Relaxed structures from a DFT study of an adatom of Cl on free-standing monolayer 2H-WSe2

They can include metastable forms and reference structures, such as a clean host or a free molecule. Learned potentials proposed many of the starting structures, and made any amorphous part.

A slab (ClSe72W36, charge -1), relaxed in rev-vdW-DF2:
109
Lattice="19.8263 0 0 -9.9132 17.1701 0 0 0 19" pbc="T T F"
Se -0.008 1.903 6.579
Se 3.303 1.904 6.577
Se 6.608 1.905 6.58
Se 9.914 1.905 6.58
Se 13.22 1.903 6.577
Se 16.531 1.904 6.579
Se -1.652 4.76 6.588
Se 1.647 4.77 6.577
Se 4.955 4.768 6.579
Se 8.261 4.768 6.579
Se 11.568 4.768 6.578
Se 14.875 4.77 6.577
Se -3.302 7.629 6.584
Se -0.003 7.629 6.584
Se 3.301 7.632 6.58
Se 6.607 7.632 6.579
Se 9.915 7.632 6.579
Se 13.22 7.632 6.58
Se -4.955 10.493 6.583
Se -1.652 10.493 6.585
Se 1.65 10.493 6.583
Se 4.954 10.495 6.579
Se 8.261 10.495 6.577
Se 11.568 10.495 6.579
Se -6.609 13.358 6.583
Se -3.304 13.355 6.584
Se 0 13.354 6.584
Se 3.305 13.358 6.582
Se 6.606 13.359 6.575
Se 9.917 13.359 6.576
Se -8.269 16.222 6.587
Se -4.96 16.215 6.584
Se -1.652 16.215 6.583
Se 1.656 16.215 6.583
Se 4.965 16.221 6.586
Se 8.261 16.227 6.578
W 1.645 2.858 8.25
W 8.261 14.317 8.248
W 3.301 0.001 8.263
W 6.608 -0.001 8.262
W 9.915 -0.002 8.262
W 13.221 0 8.262
W 16.533 0.007 8.273
W 19.816 0.007 8.273
W 18.175 2.849 8.275
W 4.955 2.859 8.258
W 8.261 2.86 8.26
W 11.568 2.859 8.257
W 14.878 2.858 8.25
W -3.303 5.721 8.264
W -0.002 5.721 8.264
W 3.302 5.722 8.258
W 6.608 5.723 8.258
W 9.914 5.723 8.258
W 13.22 5.723 8.258
W -4.955 8.585 8.263
W -1.652 8.585 8.265
W 1.65 8.584 8.263
W 4.955 8.586 8.259
W 8.261 8.586 8.257
W 11.567 8.586 8.259
W -6.608 11.449 8.262
W -3.304 11.447 8.265
W -0.001 11.447 8.265
W 3.303 11.449 8.262
W 6.608 11.45 8.256
W 9.913 11.45 8.257
W -8.262 14.311 8.262
W -4.957 14.308 8.264
W -1.652 14.308 8.265
W 1.652 14.308 8.264
W 4.959 14.311 8.262
Se 3.295 1.91 9.939
Se 6.606 1.908 9.941
Se 9.917 1.908 9.94
Se 13.228 1.91 9.939
Se 1.649 4.76 9.94
Se 4.954 4.768 9.937
Se 8.261 4.769 9.939
Se 11.568 4.768 9.937
Se 14.872 4.76 9.939
Se -3.304 7.627 9.945
Se 0 7.627 9.945
Se 3.304 7.628 9.941
Se 6.609 7.632 9.938
Se 9.913 7.632 9.938
Se 13.218 7.629 9.941
Se -4.958 10.492 9.944
Se -1.652 10.493 9.946
Se 1.653 10.492 9.943
Se 4.959 10.495 9.94
Se 8.261 10.497 9.936
Se 11.563 10.496 9.94
Se -6.612 13.357 9.944
Se -3.305 13.355 9.946
Se 0.001 13.355 9.946
Se 3.308 13.357 9.943
Se 6.616 13.362 9.938
Se 9.906 13.362 9.938
Se -8.268 16.221 9.949
Se -4.961 16.218 9.944
Se -1.652 16.217 9.944
Se 1.656 16.218 9.943
Se 4.964 16.22 9.948
Se -0.004 1.905 9.968
Se 16.527 1.905 9.967
Se -1.652 4.761 9.95
Se 8.261 16.221 9.966
Cl 18.183 0.945 12.425
